Relaxed structures: F-43m BAs(111)A on P-3m1 Pr2O3(0001)

4 cells of BAs(111)A on 3 of Pr2O3(0001), with [1-10] along [1-100]; the film is strained by −0.5% and −0.5% in the plane and +0.2% along its normal. The learned potential PET-MAD placed the film on the substrate, for up to three pairs of terminations. DFT then relaxed up to 6 Å on each side of the interface, with the rest of the substrate held and the rest of the film rigid, and the same atoms of each slab alone.

The interface (32 As, 32 B, 27 O and 18 Pr atoms), relaxed in r2SCAN+rVV10:
109
Lattice="0 6.7234 0 -5.8227 -3.3617 0 0 0 53.76" pbc="T T F"
O -3.883 2.239 7.127
O -0.001 2.239 7.127
O -1.942 5.6 7.127
Pr -1.943 1.116 7.784
Pr -3.884 4.478 7.784
Pr -0.002 4.478 7.784
O -5.82 -3.355 9.337
O -3.879 0.006 9.337
O -1.938 3.368 9.337
Pr -1.943 -1.122 10.851
Pr -3.884 2.24 10.851
Pr -0.002 2.24 10.851
O -3.88 -2.24 11.534
O -5.821 1.122 11.534
O -1.939 1.121 11.534
O -1.941 -1.121 13.326
O -3.882 2.241 13.326
O 0 2.241 13.326
Pr -3.882 -2.241 13.975
Pr -1.941 1.121 13.975
Pr 0 4.482 13.975
O -3.882 0 15.462
O 0 0 15.462
O -1.941 3.362 15.462
Pr -1.941 -1.121 16.949
Pr -3.882 2.241 16.949
Pr 0 2.241 16.949
O -3.882 -2.241 17.598
O -1.941 1.121 17.598
O 0 4.482 17.598
O -5.783 -1.042 19.422
O -3.926 2.174 19.385
O -1.928 5.587 19.367
Pr -1.891 1.117 20.041
Pr -3.851 4.421 20.042
Pr -0.061 4.536 20.051
O -5.684 -2.976 21.522
O -2.244 2.991 21.552
O -3.481 -0.222 21.818
O -0.223 4.587 22.567
Pr -5.716 -1.038 22.894
Pr -3.919 2.063 22.977
Pr -2.05 -1.069 23.501
O -1.734 1.456 24.042
O -4.035 4.185 23.984
B -4.397 0.245 25.343
B -1.548 1.723 25.432
B -4.235 3.861 25.362
As -5.339 1.981 26.01
As -5.383 -1.377 26.185
As -2.366 3.586 26.186
As -2.576 0.198 26.31
B -5.369 1.97 28.142
B -5.404 -1.419 28.248
B -2.443 3.604 28.231
B -2.495 0.225 28.305
As -3.459 -1.457 28.948
As -0.535 0.251 28.924
As -3.449 1.939 28.929
As -0.508 3.644 28.922
B -3.442 -1.427 30.998
B -0.53 0.253 30.998
B -3.442 1.934 30.998
B -0.53 3.615 30.998
As -4.412 0.254 31.693
As -1.501 1.935 31.693
As -4.412 3.616 31.693
As -1.501 5.297 31.693
B -4.412 0.254 33.765
B -1.501 1.934 33.765
B -4.412 3.615 33.765
B -1.501 5.296 33.765
As -5.383 -1.427 34.459
As -2.471 0.254 34.459
As -5.383 1.935 34.459
As -2.471 3.616 34.459
B -5.383 -1.427 36.531
B -2.471 0.254 36.531
B -5.383 1.934 36.531
B -2.471 3.615 36.531
As -3.442 -1.427 37.225
As -0.53 0.254 37.225
As -3.442 1.935 37.225
As -0.53 3.616 37.225
B -3.442 -1.427 39.297
B -0.53 0.253 39.297
B -3.442 1.934 39.297
B -0.53 3.615 39.297
As -4.412 0.254 39.992
As -1.501 1.935 39.992
As -4.412 3.616 39.992
As -1.501 5.297 39.992
B -1.499 5.295 42.04
B -4.416 0.244 42.064
B -1.487 1.934 42.064
B -4.416 3.625 42.065
As -2.473 0.262 42.707
As -5.372 1.936 42.708
As -2.473 3.61 42.708
As -5.38 -1.425 42.864
B -2.505 0.323 44.728
B -5.305 1.935 44.729
B -2.505 3.55 44.731
B -5.379 -1.427 45.221
As -3.29 -1.424 45.546
As -0.599 0.131 45.548
As -0.599 3.744 45.549
As -3.438 1.936 45.649
B -1.498 5.295 46.597

The strained slab of F-43m BAs(111)A alone (32 As and 32 B atoms), relaxed in r2SCAN+rVV10:
64
Lattice="0 6.7234 0 -5.8227 -3.3617 0 0 0 34.56" pbc="T T F"
B -4.391 0.34 6.986
B -1.612 1.946 6.988
B -4.391 3.55 6.99
As -2.422 0.143 7.064
As -5.547 1.947 7.065
As -2.424 3.748 7.07
As -5.405 -1.416 7.225
B -2.488 0.256 9.232
B -5.413 1.945 9.233
B -2.486 3.636 9.234
B -5.404 -1.417 9.339
As -3.45 -1.415 9.947
As -0.558 0.253 9.946
As -3.462 1.947 9.918
As -0.557 3.638 9.947
B -3.461 -1.417 12.01
B -0.55 0.264 12.01
B -3.461 1.945 12.01
B -0.55 3.626 12.01
As -4.431 0.265 12.705
As -1.52 1.946 12.705
As -4.431 3.626 12.705
As -1.52 5.307 12.705
B -4.431 0.264 14.777
B -1.52 1.945 14.777
B -4.431 3.626 14.777
B -1.52 5.307 14.777
As -5.402 -1.416 15.472
As -2.491 0.265 15.472
As -5.402 1.946 15.472
As -2.491 3.626 15.472
B -5.402 -1.417 17.543
B -2.491 0.264 17.543
B -5.402 1.945 17.543
B -2.491 3.626 17.543
As -3.461 -1.416 18.238
As -0.55 0.265 18.238
As -3.461 1.946 18.238
As -0.55 3.626 18.238
B -3.461 -1.417 20.309
B -0.55 0.264 20.309
B -3.461 1.945 20.309
B -0.55 3.626 20.309
As -4.431 0.265 21.004
As -1.52 1.946 21.004
As -4.431 3.626 21.004
As -1.52 5.307 21.004
B -4.436 0.255 23.076
B -1.506 1.944 23.077
B -4.435 3.635 23.077
B -1.518 5.306 23.052
As -2.492 0.273 23.719
As -5.392 1.947 23.721
As -2.492 3.621 23.721
As -5.399 -1.414 23.876
B -2.524 0.333 25.74
B -5.325 1.946 25.742
B -2.524 3.561 25.744
B -5.398 -1.416 26.233
As -3.309 -1.413 26.558
As -0.618 0.141 26.56
As -0.618 3.754 26.562
As -3.457 1.947 26.661
B -1.517 5.306 27.61

The interface (32 As, 32 B, 27 O and 18 Pr atoms), relaxed in r2SCAN+rVV10:
109
Lattice="0 6.7234 0 -5.8227 -3.3617 0 0 0 53.76" pbc="T T F"
O -3.883 2.239 6.616
O -0.001 2.239 6.616
O -1.942 5.6 6.616
Pr -1.943 1.116 7.273
Pr -3.884 4.478 7.273
Pr -0.002 4.478 7.273
O -5.82 -3.355 8.826
O -3.879 0.006 8.826
O -1.938 3.368 8.826
Pr -1.943 -1.122 10.341
Pr -3.884 2.24 10.341
Pr -0.002 2.24 10.341
O -3.88 -2.24 11.024
O -5.821 1.122 11.024
O -1.939 1.121 11.024
O -1.941 -1.121 12.815
O -3.882 2.241 12.815
O 0 2.241 12.815
Pr -3.882 -2.241 13.464
Pr -1.941 1.121 13.464
Pr 0 4.482 13.464
O -3.882 0 14.951
O 0 0 14.951
O -1.941 3.362 14.951
Pr -1.941 -1.121 16.438
Pr -3.882 2.241 16.438
Pr 0 2.241 16.438
O -3.882 -2.241 17.088
O -1.941 1.121 17.088
O 0 4.482 17.088
O -3.874 2.244 18.852
O -0.01 2.244 18.851
O -1.937 5.599 18.852
Pr -3.89 -2.232 19.503
Pr -5.81 1.125 19.505
Pr -1.942 1.109 19.506
O -3.887 -0.011 20.966
O -5.809 3.365 20.98
O -1.945 3.374 21.022
Pr -3.859 2.269 22.508
Pr -0.018 2.256 22.508
Pr -1.937 5.574 22.509
O -5.761 1.147 23.134
O -1.95 1.064 23.12
O -3.927 -2.197 23.156
As -1.914 3.356 25.25
B -1.042 1.873 26.746
B -3.629 3.342 26.747
B -1.064 4.847 26.746
B -3.852 -0.007 27.075
As -4.829 -1.716 27.272
As -1.885 0 27.273
As -4.844 1.692 27.272
As -1.912 3.353 27.849
B -4.821 -1.693 29.477
B -1.907 -0.005 29.478
B -4.827 1.675 29.477
B -1.911 3.354 29.795
As -2.895 -1.661 30.248
As -5.762 -0.009 30.249
As -2.898 1.648 30.248
As -5.792 3.354 30.182
B -5.792 -0.007 32.309
B -2.881 1.674 32.309
B -5.792 3.355 32.309
B -2.881 5.035 32.309
As -3.851 -0.007 33.004
As -0.94 1.674 33.004
As -3.851 3.355 33.004
As -0.94 5.036 33.004
B -3.851 -0.007 35.076
B -0.94 1.674 35.076
B -3.851 3.355 35.076
B -0.94 5.035 35.076
As -4.822 -1.687 35.77
As -1.911 -0.007 35.77
As -4.822 1.674 35.77
As -1.911 3.355 35.77
B -4.822 -1.688 37.842
B -1.911 -0.007 37.842
B -4.822 1.674 37.842
B -1.911 3.355 37.842
As -5.792 -0.007 38.537
As -2.881 1.674 38.537
As -5.792 3.355 38.537
As -2.881 5.036 38.537
B -5.792 -0.007 40.608
B -2.881 1.674 40.608
B -5.792 3.355 40.608
B -2.881 5.035 40.608
As -3.851 -0.007 41.303
As -0.94 1.674 41.303
As -3.851 3.355 41.303
As -0.94 5.036 41.303
B -3.851 3.354 43.263
B -3.846 -0.009 43.417
B -0.942 1.668 43.419
B -0.944 5.039 43.418
As -4.798 -1.724 44.078
As -1.911 -0.006 44.109
As -4.801 1.712 44.078
As -1.952 3.356 44.081
B -4.382 -2.444 45.966
B -4.384 2.429 45.965
B -2.782 3.355 45.968
B -1.916 -0.008 46.151
As -0.011 -0.001 47.143
As -2.86 1.643 47.146
As -2.858 5.069 47.152

The strained slab of F-43m BAs(111)A alone (32 As and 32 B atoms), relaxed in r2SCAN+rVV10:
64
Lattice="0 6.7234 0 -5.8227 -3.3617 0 0 0 35.84" pbc="T T F"
As -1.902 3.361 6.946
B -1.047 1.881 8.468
B -3.61 3.36 8.469
B -1.047 4.838 8.469
B -3.842 -0.002 8.817
As -4.827 -1.708 9.004
As -1.872 -0.002 9.004
As -4.827 1.703 9.004
As -1.902 3.359 9.574
B -4.814 -1.686 11.207
B -1.897 -0.002 11.207
B -4.814 1.682 11.208
B -1.901 3.36 11.522
As -5.783 3.36 11.912
As -2.886 -1.658 11.977
As -5.753 -0.002 11.977
As -2.886 1.653 11.977
B -5.782 -0.001 14.038
B -2.871 1.679 14.038
B -5.782 3.36 14.038
B -2.871 5.041 14.038
As -3.842 -0.001 14.732
As -0.93 1.68 14.732
As -3.842 3.361 14.732
As -0.93 5.042 14.732
B -3.841 -0.001 16.804
B -0.93 1.679 16.804
B -3.841 3.36 16.804
B -0.93 5.041 16.804
As -4.812 -1.682 17.499
As -1.901 -0.001 17.499
As -4.812 1.68 17.499
As -1.901 3.361 17.499
B -4.812 -1.682 19.57
B -1.901 -0.001 19.57
B -4.812 1.679 19.57
B -1.901 3.36 19.57
As -5.782 -0.001 20.265
As -2.871 1.68 20.265
As -5.782 3.361 20.265
As -2.871 5.042 20.265
B -5.782 -0.001 22.337
B -2.871 1.679 22.337
B -5.782 3.36 22.337
B -2.871 5.041 22.337
As -3.842 -0.001 23.031
As -0.93 1.68 23.031
As -3.842 3.361 23.031
As -0.93 5.042 23.031
B -3.841 3.359 24.991
B -3.837 -0.003 25.145
B -0.932 1.674 25.147
B -0.934 5.044 25.146
As -4.788 -1.719 25.807
As -1.901 0 25.837
As -4.791 1.718 25.807
As -1.942 3.362 25.809
B -4.372 -2.438 27.695
B -4.374 2.435 27.693
B -2.772 3.361 27.697
B -1.906 -0.002 27.879
As -0.001 0.005 28.871
As -2.85 1.649 28.875
As -2.848 5.075 28.88
